Relaxed crystal structures

Ge2Sb2Po5 (P-3m1), relaxed in r2SCAN+D4:
{"group": "P-3m1", "cell": {"a": 4.365, "c": 17.438}, "sites": [["Ge", "2d", "1/3", "2/3", 0.1004], ["Sb", "2c", 0, 0, 0.3168], ["Po", "1a", 0, 0, 0], ["Po", "2d", "1/3", "2/3", 0.419], ["Po", "2d", "1/3", "2/3", 0.8016]]}

Ge2Sb2Te5 (P-3m1), relaxed in r2SCAN+D4:
{"group": "P-3m1", "cell": {"a": 4.172, "c": 18.784}, "sites": [["Ge", "2d", "1/3", "2/3", 0.4476], ["Sb", "2d", "1/3", "2/3", 0.1078], ["Te", "1a", 0, 0, 0], ["Te", "2c", 0, 0, 0.3719], ["Te", "2d", "1/3", "2/3", 0.7996]]}

Ge2As2Te5 (P-3m1), relaxed in r2SCAN+D4:
{"group": "P-3m1", "cell": {"a": 4.036, "c": 18.259}, "sites": [["Ge", "2d", "1/3", "2/3", 0.4494], ["As", "2d", "1/3", "2/3", 0.1011], ["Te", "1a", 0, 0, 0], ["Te", "2c", 0, 0, 0.3689], ["Te", "2d", "1/3", "2/3", 0.812]]}

Ge2Sb2Te5 (P-3m1), relaxed in r2SCAN+D4:
{"group": "P-3m1", "cell": {"a": 4.16, "c": 18.98}, "sites": [["Ge", "2d", "1/3", "2/3", 0.5521], ["Sb", "2d", "1/3", "2/3", 0.1071], ["Te", "1a", 0, 0, 0], ["Te", "2c", 0, 0, 0.3724], ["Te", "2d", "1/3", "2/3", 0.801]]}
